Relaxed surfaces of CsCa3SiAs (P-421m)

Miller indices refer to the conventional cell with roughly a = 7.0 Å, c = 15.9 Å. A slab's termination, or an adsorbate's site, needn't be the most stable one. Unless it was free, the lattice is the bulk crystal's, which may come from another functional.

A (001) slab (4 As, 12 Ca, 4 Cs and 4 Si atoms), relaxed in r2SCAN:
24
Lattice="7.2545 0 0 0 7.2545 0 0 0 29.6803" pbc="T T F"
Cs 5.571 1.944 8.207
Cs 1.683 5.31 8.207
As 1.73 1.897 9.843
As 5.524 5.357 9.843
Ca 3.627 0 10.991
Ca 0 0 11.326
Ca 3.627 3.627 11.326
Ca 0 3.627 11.582
Si 5.273 1.646 12.89
Si 1.982 5.609 12.89
Ca 2.3 1.327 14.028
Ca 4.955 5.927 14.028
Ca 5.927 2.3 15.652
Ca 1.327 4.955 15.652
Si 1.646 1.982 16.79
Si 5.609 5.273 16.79
Ca 3.627 0 18.099
Ca 0 0 18.354
Ca 3.627 3.627 18.354
Ca 0 3.627 18.689
As 5.357 1.73 19.837
As 1.897 5.524 19.837
Cs 1.944 1.683 21.473
Cs 5.31 5.571 21.473
